Relaxed structures from a DFT study of SiMe3(OMe) adsorbed on fluorinated monoclinic HfO2(-111), with 18.3 F per nm²

They can include metastable forms and reference structures, such as a clean host or a free molecule. Learned potentials proposed many of the starting structures, and made any amorphous part.

A slab (C4F48H12Hf36O49Si), relaxed in r2SCAN+rVV10 with the first 48 atoms held:
150
Lattice="11.8704 0 0 -4.9449 11.0328 0 0 0 32" pbc="T T F"
F 9.338 1.95 5.002
F 3.736 5.632 5
F -1.868 9.308 5
F 0.893 5.012 5.549
F 6.496 1.331 5.55
F 7.156 8.689 5.55
F 2.478 2.905 5.79
F 8.741 6.584 5.793
F 3.136 10.257 5.793
F -0.059 2.375 5.91
F 6.208 6.051 5.912
F 0.603 9.726 5.913
F 7.902 3.656 6.112
F 2.297 7.333 6.113
F -3.308 11.009 6.113
F 10.588 0.273 6.436
F 4.982 3.952 6.436
F -0.624 7.63 6.437
O 4.238 0.622 6.831
Hf 9.644 2.478 6.787
O -1.368 4.301 6.831
Hf 4.039 6.155 6.787
O 4.898 7.978 6.832
Hf -1.566 9.832 6.787
Hf 6.326 0.195 7.047
Hf 0.721 3.875 7.045
Hf 6.986 7.552 7.046
Hf 3.796 2.488 7.232
Hf -1.809 6.166 7.234
Hf 4.457 9.844 7.234
F 8.348 0.873 7.5
F 2.743 4.551 7.499
F -2.862 8.229 7.502
Hf 0.484 0.349 7.714
Hf 6.749 4.027 7.713
Hf 1.143 7.705 7.713
F 1.806 2.053 7.871
O 5.873 2.157 7.941
F 8.072 5.729 7.873
O 0.267 5.835 7.941
F 2.467 9.407 7.875
O 6.533 9.512 7.942
O -0.677 2.062 8.205
O 5.588 5.74 8.205
O -0.017 9.419 8.206
O 8.494 3.226 8.455
O 2.889 6.904 8.455
O -2.716 10.583 8.455
O 3.815 2.923 9.151
O -1.791 6.612 9.165
O 4.459 10.281 9.213
O 6.598 0.139 9.489
O 1.022 3.873 9.463
O 7.258 7.601 9.507
O 0.222 0.252 9.818
O 6.462 3.95 9.799
O 0.882 7.613 9.815
Hf 5.541 1.953 10.062
Hf -0.113 5.642 10.085
O -1.372 4.076 10.184
Hf 6.125 9.369 10.153
O 4.209 0.41 10.255
Hf -0.297 2.306 10.279
Hf 5.991 6.008 10.29
O 4.853 7.794 10.265
Hf 0.382 9.662 10.295
Hf 8.527 3.462 10.511
Hf 2.929 7.149 10.498
Hf -2.666 10.83 10.492
O 9.664 1.676 10.568
O 4.044 5.359 10.577
O -1.574 9.044 10.561
Hf 2.758 3.791 10.674
Hf -2.86 7.471 10.718
Hf 8.345 0.145 10.828
O 1.759 1.854 11.007
O 8.01 5.546 10.952
O 7.279 1.91 11.149
O 2.417 9.176 11.077
O 1.635 5.558 11.329
O -3.957 9.3 11.389
O 4.407 2.786 11.592
O -1.184 6.487 11.621
O 5.112 10.268 11.768
O 6.089 6.409 12.331
O -0.263 2.513 12.374
O 0.429 10.027 12.37
O 9.118 3.925 12.494
O 2.631 0.045 12.638
O 3.299 7.287 12.598
F 6.36 3.915 12.756
O 2.439 3.623 12.866
O -3.214 7.303 12.877
F 0.769 7.388 12.93
O 2.943 10.918 13.043
Hf 1.507 1.804 13.09
Hf 7.786 5.394 13.071
Hf 2.157 9.02 13.163
F 0.201 0.066 13.346
F 5.742 1.423 13.306
Hf 4.53 3.331 13.483
F -0.059 4.973 13.456
Hf 2.037 5.63 13.602
Hf -1.198 6.937 13.601
F 6.282 8.72 13.554
Hf -3.506 9.306 13.631
O -1.484 8.879 13.769
Hf 4.995 10.722 13.792
O 4.078 5.21 13.932
Hf -1.456 3.318 13.957
Hf 4.971 7.029 13.978
Hf -0.628 10.704 13.952
O 9.442 1.587 14.078
F 3.416 1.779 14.321
F 3.989 8.982 14.282
F -2.411 5.487 14.44
F 7.992 3.481 14.612
F 0.44 2.34 14.71
F 6.679 5.897 14.695
F 0.89 9.379 14.717
Hf 7.343 1.557 14.782
F 2.407 7.249 14.794
F -2.528 10.672 15.021
F 5.673 3.004 15.137
F 1.8 4.678 15.233
F -0.211 6.784 15.246
F -3.724 8.345 15.264
F 5.97 10.459 15.437
F 5.532 0.536 15.463
F 3.29 10.996 15.531
F -1.48 3.588 15.855
F 4.984 7.262 15.866
H 7.193 4.056 16.5
O 7.543 2.026 16.873
H 10.313 0.434 17.29
C 7.428 3.419 17.34
H 2.95 9.596 17.465
H 1.363 10.362 17.514
H 8.386 3.715 17.764
C 2.332 10.305 18.013
C 9.912 0.982 18.141
H 10.287 2.007 18.09
H 6.631 3.471 18.075
Si 8.069 0.94 18.187
H 2.158 9.906 19.016
H 10.309 0.524 19.051
C 7.42 1.699 19.761
H 6.332 1.797 19.763
H 7.858 2.664 20.015
H 7.677 1.003 20.565

A slab (C4F48H12Hf36O49Si), relaxed in r2SCAN+rVV10 with the first 48 atoms held:
150
Lattice="11.8704 0 0 -4.9449 11.0328 0 0 0 32" pbc="T T F"
F 9.338 1.95 5.002
F 3.736 5.632 5
F -1.868 9.308 5
F 0.893 5.012 5.549
F 6.496 1.331 5.55
F 7.156 8.689 5.55
F 2.478 2.905 5.79
F 8.741 6.584 5.793
F 3.136 10.257 5.793
F -0.059 2.375 5.91
F 6.208 6.051 5.912
F 0.603 9.726 5.913
F 7.902 3.656 6.112
F 2.297 7.333 6.113
F -3.308 11.009 6.113
F 10.588 0.273 6.436
F 4.982 3.952 6.436
F -0.624 7.63 6.437
O 4.238 0.622 6.831
Hf 9.644 2.478 6.787
O -1.368 4.301 6.831
Hf 4.039 6.155 6.787
O 4.898 7.978 6.832
Hf -1.566 9.832 6.787
Hf 6.326 0.195 7.047
Hf 0.721 3.875 7.045
Hf 6.986 7.552 7.046
Hf 3.796 2.488 7.232
Hf -1.809 6.166 7.234
Hf 4.457 9.844 7.234
F 8.348 0.873 7.5
F 2.743 4.551 7.499
F -2.862 8.229 7.502
Hf 0.484 0.349 7.714
Hf 6.749 4.027 7.713
Hf 1.143 7.705 7.713
F 1.806 2.053 7.871
O 5.873 2.157 7.941
F 8.072 5.729 7.873
O 0.267 5.835 7.941
F 2.467 9.407 7.875
O 6.533 9.512 7.942
O -0.677 2.062 8.205
O 5.588 5.74 8.205
O -0.017 9.419 8.206
O 8.494 3.226 8.455
O 2.889 6.904 8.455
O -2.716 10.583 8.455
O 3.812 2.911 9.174
O -1.794 6.591 9.171
O 4.472 10.27 9.171
O 6.601 0.203 9.481
O 0.999 3.882 9.484
O 7.26 7.557 9.477
O 0.211 0.252 9.815
O 6.476 3.928 9.816
O 0.872 7.604 9.816
Hf 5.505 1.972 10.093
Hf -0.105 5.651 10.091
Hf 6.164 9.327 10.088
O 4.212 0.419 10.273
Hf -0.291 2.312 10.298
O -1.395 4.098 10.266
Hf 5.972 5.989 10.297
O 4.869 7.775 10.265
Hf 0.367 9.666 10.297
O 9.633 1.685 10.539
Hf 8.53 3.471 10.514
O 4.025 5.361 10.537
Hf 2.926 7.149 10.51
O -1.58 9.04 10.531
Hf -2.681 10.825 10.513
Hf 8.345 0.13 10.716
Hf 2.741 3.803 10.72
Hf -2.868 7.489 10.715
O 1.762 1.848 10.988
O 8.025 5.531 10.986
O 2.42 9.206 10.987
O 7.247 1.901 11.334
O 1.639 5.579 11.343
O -3.968 9.259 11.329
O -1.177 6.547 11.635
O 5.092 10.214 11.638
O 4.433 2.86 11.651
O -0.254 2.564 12.351
O 6.002 6.243 12.35
O 0.392 9.898 12.353
O 2.648 0.043 12.607
O 8.917 3.731 12.607
O 3.305 7.4 12.604
F 0.168 0.052 12.937
O 2.372 3.614 12.856
F 6.437 3.744 12.912
O -3.242 7.305 12.855
F 0.826 7.405 12.94
O 3.028 10.969 12.853
Hf 1.493 1.757 13.088
Hf 7.755 5.441 13.082
Hf 2.148 9.112 13.086
F 5.501 1.2 13.306
F -0.126 4.91 13.304
F 6.155 8.571 13.321
Hf 4.461 3.281 13.59
Hf -1.169 6.965 13.578
Hf 5.103 10.635 13.575
Hf 1.916 5.582 13.715
Hf 7.531 1.898 13.758
Hf -3.693 9.26 13.767
O 9.623 1.474 13.944
O 4 5.151 13.947
Hf -1.406 3.304 14.036
Hf 4.851 6.977 14.037
O -1.607 8.835 13.974
Hf -0.751 10.656 14.035
F 3.264 1.817 14.371
F -2.367 5.512 14.381
F 3.91 9.172 14.378
F 0.33 2.111 14.688
F 6.595 5.789 14.689
F 0.998 9.483 14.693
F 8.357 3.369 14.915
F 2.702 7.048 14.9
F -2.899 10.75 14.911
F 5.873 2.833 14.965
F 0.142 6.566 15.022
F 6.435 10.22 15.014
F 7.397 0.73 15.242
F 1.678 4.438 15.203
F 8.013 8.108 15.255
F 4.51 0.152 15.823
F -1.072 3.848 15.815
F 5.158 7.484 15.827
H 3.537 3.919 16.358
H 4.429 2.491 16.95
H 0.809 2.696 17.136
C 4.021 3.465 17.23
H 1.773 1.252 17.462
H 4.851 4.109 17.53
H 2.29 6.03 17.487
H 0.728 5.195 17.645
C 1.373 2.168 17.907
C 1.561 5.633 18.204
Si 2.744 3.235 18.586
H 0.67 1.879 18.692
H 1.183 6.463 18.802
O 2.16 4.696 19.079
H 3.94 1.49 19.858
C 3.531 2.478 20.085
H 4.345 3.102 20.46
H 2.801 2.362 20.889
